Relaxed crystal structures

LaRhGa6 (P4/mmm), relaxed in r2SCAN:
{"group": "P4/mmm", "cell": {"a": 4.312, "c": 8.053}, "sites": [["La", "1a", 0, 0, 0], ["Rh", "1b", 0, 0, 0.5], ["Ga", "2h", 0.5, 0.5, 0.1508], ["Ga", "4i", 0, 0.5, 0.3333]]}

LaRhGa2 (Cmmm), relaxed in r2SCAN:
{"group": "Cmmm", "cell": {"a": 4.224, "b": 18.565, "c": 4.251}, "sites": [["La", "4i", 0, 0.3564, 0], ["Rh", "4j", 0, 0.0759, 0.5], ["Ga", "2a", 0, 0, 0], ["Ga", "2c", 0.5, 0, 0.5], ["Ga", "4j", 0, 0.2122, 0.5]]}

LaRhGa2 (Cmcm), relaxed in r2SCAN:
{"group": "Cmcm", "cell": {"a": 4.255, "b": 10.372, "c": 7.282}, "sites": [["La", "4c", 0, 0.438, 0.25], ["Rh", "4c", 0, 0.7077, 0.25], ["Ga", "8f", 0, 0.1597, 0.0544]]}

LaRhGa2 (Cmmm), relaxed in PBEsol:
{"group": "Cmmm", "cell": {"a": 4.215, "b": 18.481, "c": 4.16}, "sites": [["La", "4i", 0, 0.3576, 0], ["Rh", "4j", 0, 0.0768, 0.5], ["Ga", "2a", 0, 0, 0], ["Ga", "2c", 0.5, 0, 0.5], ["Ga", "4j", 0, 0.2125, 0.5]]}

Y4RhGa3 (Pmm2), relaxed in r2SCAN:
{"group": "Pmm2", "cell": {"a": 4.134, "b": 4.195, "c": 10.704}, "sites": [["Y", "1a", 0, 0, 0], ["Y", "1b", 0, 0.5, 0.4831], ["Y", "1c", 0.5, 0, 0.7064], ["Y", "1d", 0.5, 0.5, 0.2109], ["Rh", "1a", 0, 0, 0.2744], ["Ga", "1b", 0, 0.5, 0.7744], ["Ga", "1c", 0.5, 0, 0.4195], ["Ga", "1d", 0.5, 0.5, 0.922]]}

Mg4RhGa3 (Pmm2), relaxed in r2SCAN:
{"group": "Pmm2", "cell": {"a": 4.246, "b": 3.227, "c": 10.458}, "sites": [["Mg", "1a", 0, 0, 0], ["Mg", "1b", 0, 0.5, 0.47], ["Mg", "1c", 0.5, 0, 0.6524], ["Mg", "1d", 0.5, 0.5, 0.1636], ["Rh", "1a", 0, 0, 0.2585], ["Ga", "1b", 0, 0.5, 0.7456], ["Ga", "1c", 0.5, 0, 0.3826], ["Ga", "1d", 0.5, 0.5, 0.8915]]}

NiRh6Ga5 (Immm), relaxed in r2SCAN:
{"group": "Immm", "cell": {"a": 4.226, "b": 5.974, "c": 12.667}, "sites": [["Ni", "2a", 0, 0, 0], ["Rh", "4h", 0, 0.2465, 0.5], ["Rh", "8l", 0, 0.2526, 0.1682], ["Ga", "2d", 0.5, 0, 0.5], ["Ga", "4i", 0, 0, 0.3323], ["Ga", "4j", 0.5, 0, 0.1609]]}

RhGa (Pm-3m), relaxed in r2SCAN:
{"group": "Pm-3m", "cell": {"a": 3.003}, "sites": [["Rh", "1a", 0, 0, 0], ["Ga", "1b", 0.5, 0.5, 0.5]]}

RhGa5 (I4/mcm), relaxed in r2SCAN:
{"group": "I4/mcm", "cell": {"a": 6.463, "c": 9.59}, "sites": [["Rh", "4a", 0, 0, 0.25], ["Ga", "4c", 0, 0, 0], ["Ga", "16l", 0.1494, 0.6494, 0.1425]]}

YRhGa (Pnma), relaxed in r2SCAN:
{"group": "Pnma", "cell": {"a": 6.802, "b": 4.309, "c": 7.71}, "sites": [["Y", "4c", 0.0264, 0.25, 0.1885], ["Rh", "4c", 0.2721, 0.25, 0.8903], ["Ga", "4c", 0.1553, 0.25, 0.5689]]}
